Relaxed structures: Pm-3m PrCd(110) on P-3m1 Ag2F(10-10)

3 cells of PrCd(110) on 4 of Ag2F(10-10), with [1-10] along [0001]; the film is strained by +5.0% and +2.9% in the plane and −3.5% along its normal. The learned potential PET-MAD placed the film on the substrate, for up to three pairs of terminations. DFT then relaxed up to 6 Å on each side of the interface, with the rest of the substrate held and the rest of the film rigid, and the same atoms of each slab alone.

The interface (40 Ag, 15 Cd, 20 F and 15 Pr atoms), relaxed in r2SCAN+rVV10:
90
Lattice="0 5.714 0 -11.8792 0 0 0 0 38.4" pbc="T T F"
F -8.909 5.045 6.871
F -5.939 5.045 6.871
F -2.97 5.045 6.871
F 0 5.045 6.871
Ag -10.397 1.105 7.039
Ag -7.427 1.105 7.039
Ag -4.457 1.105 7.039
Ag -1.488 1.105 7.039
Ag -10.402 3.644 8.049
Ag -7.432 3.644 8.049
Ag -4.462 3.644 8.049
Ag -1.492 3.644 8.049
Ag -8.913 1.667 9.339
Ag -5.943 1.667 9.339
Ag -2.973 1.667 9.339
Ag -0.003 1.667 9.339
F -10.391 5.503 9.809
F -7.421 5.503 9.809
F -4.451 5.503 9.809
F -1.481 5.503 9.809
Ag -8.912 3.97 10.892
Ag -5.942 3.97 10.892
Ag -2.972 3.97 10.892
Ag -0.002 3.97 10.892
Ag -10.394 1.753 11.777
Ag -7.424 1.753 11.777
Ag -4.455 1.753 11.777
Ag -1.485 1.753 11.777
F -8.909 0 12.634
F -5.94 0 12.634
F -2.97 0 12.634
F 0 0 12.634
Ag -10.375 3.943 13.484
Ag -1.503 3.942 13.484
Ag -7.403 3.986 13.517
Ag -4.474 3.985 13.515
Ag -11.877 1.729 14.296
Ag -8.849 1.767 14.317
Ag -3.026 1.765 14.317
Ag -5.938 1.821 14.415
F -10.354 5.655 15.243
F -1.517 5.653 15.243
F -7.387 5.668 15.331
F -4.489 5.666 15.321
Ag -11.876 3.92 15.994
Ag -8.834 3.968 16.168
Ag -3.04 3.964 16.165
Ag -5.934 4.06 16.556
Ag -10.282 1.731 16.73
Ag -1.59 1.726 16.732
Ag -7.387 1.718 16.922
Ag -4.482 1.709 16.924
F -11.867 0.29 17.851
Ag -10.513 3.763 18.48
Ag -1.362 3.76 18.476
Ag -7.688 3.728 18.823
Ag -4.184 3.728 18.818
F -9.716 0.743 19.247
F -2.135 0.731 19.247
F -5.946 0.778 19.332
Pr -11.867 1.001 20.026
Pr -7.878 0.937 20.529
Pr -3.992 0.935 20.499
Cd -9.739 3.783 21.046
Cd -5.932 3.795 21.014
Cd -2.127 3.779 21.044
Cd -9.96 0.883 23.19
Cd -1.913 0.881 23.179
Cd -5.923 0.874 23.291
Pr -11.873 3.776 23.39
Pr -7.884 3.764 23.52
Pr -3.979 3.762 23.518
Pr -11.872 0.938 26.055
Pr -7.912 0.938 26.055
Pr -3.952 0.938 26.055
Cd -9.892 3.795 26.055
Cd -5.932 3.795 26.055
Cd -1.972 3.795 26.055
Pr -11.872 3.788 28.71
Pr -7.912 3.788 28.71
Pr -3.952 3.788 28.71
Cd -9.888 0.936 28.821
Cd -5.928 0.936 28.821
Cd -1.968 0.936 28.821
Cd -9.886 3.792 31.347
Cd -5.927 3.792 31.347
Cd -1.967 3.792 31.347
Pr -11.873 0.93 31.404
Pr -7.914 0.93 31.404
Pr -3.954 0.93 31.404

The strained slab of Pm-3m PrCd(110) alone (15 Cd and 15 Pr atoms), relaxed in r2SCAN+rVV10:
30
Lattice="0 5.714 0 -11.8792 0 0 0 0 24" pbc="T T F"
Pr -11.87 0.943 6.812
Pr -7.91 0.943 6.812
Pr -3.95 0.943 6.812
Cd -9.889 3.801 6.782
Cd -5.93 3.801 6.782
Cd -1.97 3.801 6.782
Cd -9.889 0.941 9.346
Cd -5.93 0.941 9.346
Cd -1.97 0.941 9.346
Pr -11.869 3.799 9.374
Pr -7.91 3.799 9.374
Pr -3.95 3.799 9.374
Pr -11.869 0.945 11.996
Pr -7.91 0.945 11.996
Pr -3.95 0.945 11.996
Cd -9.89 3.801 11.996
Cd -5.93 3.801 11.996
Cd -1.97 3.801 11.996
Pr -11.869 3.794 14.652
Pr -7.91 3.794 14.652
Pr -3.95 3.794 14.652
Cd -9.886 0.943 14.763
Cd -5.926 0.943 14.763
Cd -1.966 0.943 14.763
Pr -11.871 0.936 17.346
Pr -7.912 0.936 17.346
Pr -3.952 0.936 17.346
Cd -9.884 3.798 17.289
Cd -5.925 3.798 17.289
Cd -1.965 3.798 17.289
